Relaxed point defects in Tm2Pd2Pb (P4/mbm)

Each is one defect in a periodic cell, named by the atoms that it adds and removes. Nearby atoms may have rearranged, and its site needn't be the most stable one. Unless it was free, the lattice is the bulk crystal's, which may come from another functional.

One interstitial H atom (HPb4Pd8Tm8), relaxed in r2SCAN with the lattice free:
21
Lattice="0 0 -7.162 -7.7745 -0.0489 10.743 0.0488 7.7746 -10.7429" pbc="T T T"
Pd -0.842 4.817 -12.535
Tm -2.44 6.388 -10.744
Pd -0.842 4.817 -8.953
Pd -4.733 6.698 -8.939
Tm -1.182 2.523 -7.163
Tm -2.45 6.337 -7.163
Pb -3.763 3.798 -5.363
Pd -4.733 6.698 -5.387
Pb -7.632 7.668 -5.363
Tm -1.162 2.543 -3.582
Tm -6.315 5.116 -3.582
Pd -2.797 0.908 -1.898
Pd -6.663 2.814 -1.792
Pb -3.763 3.798 -1.801
Pb -7.632 7.668 -1.801
H -2.799 0.906 -0.001
Tm -5.091 1.217 -0.001
Tm -6.328 5.103 -0.001
Pd -6.663 2.814 1.79
Pd -2.797 0.908 1.896
Tm -5.142 1.206 3.58
